Relaxed point defects in ZrMoN (P4/nmm)

Each is one defect in a periodic cell, named by the atoms that it adds and removes. Nearby atoms may have rearranged, and its site needn't be the most stable one. Unless it was free, the lattice is the bulk crystal's, which may come from another functional.

Ge in place of one Zr atom (GeMo20N20Zr19), relaxed in r2SCAN:
60
Lattice="-9.6456 -3.2152 0 3.2152 -9.6456 0 3.2152 6.4304 7.8118" pbc="T T T"
N -3.899 -10.336 0.977
N -4.011 -7.268 1.048
N -0.77 -7.226 1.048
N 2.298 -7.114 0.977
N -7.121 -4.139 0.977
N -4.053 -4.027 1.048
N -0.812 -3.985 1.048
N -0.924 -0.917 0.977
N -7.234 -7.234 1.051
N -4.019 -0.804 1.051
Zr -5.619 -8.918 1.191
Zr -2.375 -8.826 1.213
Zr 0.88 -8.835 1.191
Zr -5.611 -5.663 1.213
Zr -2.411 -5.627 1.203
Zr 0.788 -5.591 1.213
Zr -5.703 -2.419 1.191
Zr -2.447 -2.427 1.213
Zr 0.797 -2.335 1.191
Ge 0.804 0.804 2.111
Mo -4.019 -7.248 3.239
Mo -0.79 -7.234 3.239
Mo 2.416 -7.233 3.217
Mo -4.033 -4.019 3.239
Mo -0.804 -4.005 3.239
Mo 2.411 -4.019 3.24
Mo -7.233 -0.809 3.217
Mo -4.019 -0.804 3.24
Mo -0.805 -0.799 3.217
Mo 2.406 -0.805 3.217
Mo -5.624 -5.635 4.544
Mo -2.411 -5.627 4.486
Mo 0.802 -5.618 4.544
Mo -2.42 -2.414 4.544
Mo -5.618 0.806 4.544
Mo 4.011 -5.637 4.559
Mo -5.637 -2.404 4.559
Mo 0.812 -2.401 4.559
Mo -2.401 0.796 4.559
Mo 0.804 0.804 4.704
Zr -4.001 -4.037 6.598
Zr -0.822 -4.037 6.598
Zr 2.411 -4.019 6.584
Zr 5.645 -4.001 6.598
Zr -4.019 -0.804 6.584
Zr -0.801 -0.821 6.586
Zr 2.429 -0.801 6.586
Zr -4.037 2.429 6.598
Zr -0.821 2.409 6.586
Zr 2.409 2.429 6.586
N -2.411 -5.627 6.657
N 0.794 -5.625 6.74
N -2.413 -2.421 6.74
N 0.826 -2.409 6.747
N 4.029 -2.413 6.74
N -5.625 0.814 6.74
N -2.409 0.781 6.747
N 4.017 0.826 6.747
N 0.781 4.017 6.747
N 0.804 0.804 6.806

Ge in place of one Mo atom (GeMo19N20Zr20), relaxed in r2SCAN:
60
Lattice="-9.6456 -3.2152 0 3.2152 -9.6456 0 3.2152 6.4304 7.8118" pbc="T T T"
N -4.01 -7.231 1.037
N -0.801 -7.227 1.036
N -4.013 -4.022 1.037
N -0.805 -4.018 1.036
N -4.014 -10.449 1.063
N -7.23 -7.232 1.05
N 2.417 -7.231 1.062
N -7.232 -4.017 1.062
N -4.015 -0.801 1.05
N -0.8 -0.8 1.062
Zr -5.626 -8.847 1.242
Zr -2.401 -8.834 1.227
Zr 0.815 -8.843 1.242
Zr -5.617 -5.63 1.227
Zr 0.802 -5.618 1.227
Zr -5.63 -2.405 1.242
Zr -2.413 -2.415 1.227
Zr 0.812 -2.402 1.242
Zr -2.407 -5.624 1.251
Zr -8.838 -2.409 1.27
Mo -4.019 -7.229 3.235
Mo -0.802 -7.236 3.235
Mo 2.385 -7.203 3.249
Mo -4.012 -4.012 3.235
Mo -0.795 -4.019 3.235
Mo 2.416 -4.017 3.245
Mo -7.201 -0.77 3.249
Mo -4.015 -0.801 3.245
Mo -0.829 -0.832 3.249
Mo 2.447 -0.831 3.249
Ge 0.808 0.806 4.443
Mo -5.622 -5.63 4.567
Mo -2.407 -5.624 4.568
Mo 0.808 -5.618 4.567
Mo 4.023 -5.625 4.575
Mo -5.623 -2.409 4.575
Mo -2.413 -2.41 4.567
Mo 0.808 -2.409 4.575
Mo -5.616 0.806 4.567
Mo -2.407 0.806 4.575
Zr -4.014 -4.024 6.581
Zr -0.807 -4.017 6.58
Zr 2.416 -4.017 6.579
Zr 5.638 -4.016 6.58
Zr -4.015 -0.801 6.579
Zr -0.804 -0.806 6.599
Zr 2.42 -0.806 6.599
Zr -4.015 2.421 6.58
Zr -0.804 2.419 6.599
Zr 2.42 2.418 6.598
N 0.808 0.806 6.746
N -2.407 -5.624 6.792
N 0.808 -5.624 6.769
N -2.407 -2.409 6.769
N 0.806 -2.405 6.764
N 4.023 -2.409 6.769
N -5.623 0.806 6.769
N -2.403 0.808 6.764
N 4.02 0.804 6.764
N 0.81 4.018 6.764

Ge in place of one N atom (GeMo20N19Zr20), relaxed in r2SCAN:
60
Lattice="-9.6456 -3.2152 0 3.2152 -9.6456 0 3.2152 6.4304 7.8118" pbc="T T T"
N -4.031 -10.444 1.047
N 2.413 -7.247 1.047
N -7.227 -4.001 1.047
N -0.784 -0.805 1.047
N -4.034 -7.253 1.087
N -0.778 -7.251 1.087
N -7.23 -7.232 1.051
N -4.036 -3.997 1.087
N -0.78 -3.995 1.087
N -4.015 -0.802 1.051
Zr -2.404 -8.846 1.22
Zr -5.629 -5.628 1.22
Zr 0.815 -5.621 1.22
Zr -8.838 -2.409 1.205
Zr -2.411 -2.402 1.22
Zr -5.648 -8.856 1.256
Zr 0.824 -8.865 1.256
Zr -2.407 -5.624 1.324
Zr -5.639 -2.384 1.256
Zr 0.833 -2.393 1.256
Mo 2.377 -7.199 3.221
Mo -7.197 -0.763 3.221
Mo -0.832 -0.84 3.221
Mo 2.454 -0.834 3.221
Mo -4.027 -7.248 3.251
Mo -0.783 -7.244 3.251
Mo -4.031 -4.004 3.251
Mo -0.787 -4 3.251
Mo 2.415 -4.017 3.25
Mo -4.015 -0.802 3.25
Mo 0.808 0.806 4.277
Mo -5.603 -5.647 4.573
Mo -2.407 -5.624 4.565
Mo 0.789 -5.602 4.574
Mo 4.022 -5.628 4.566
Mo -5.626 -2.408 4.566
Mo -2.43 -2.428 4.574
Mo 0.809 -2.405 4.566
Mo -5.6 0.825 4.573
Mo -2.403 0.805 4.566
Zr -4.001 -4.026 6.571
Zr -0.809 -4.03 6.571
Zr 2.415 -4.017 6.584
Zr 5.64 -4.003 6.571
Zr -0.938 -0.938 6.646
Zr 2.552 -0.94 6.647
Zr -4.015 -0.801 6.584
Ge 0.808 0.806 6.606
Zr -4.028 2.423 6.571
Zr -0.936 2.552 6.646
Zr 2.554 2.55 6.647
N -2.407 -5.624 6.771
N 0.76 -5.573 6.781
N -2.459 -2.457 6.781
N 4.071 -2.46 6.781
N 0.802 -2.435 6.762
N -2.433 0.812 6.762
N 4.049 0.8 6.762
N -5.571 0.854 6.781
N 0.814 4.047 6.762
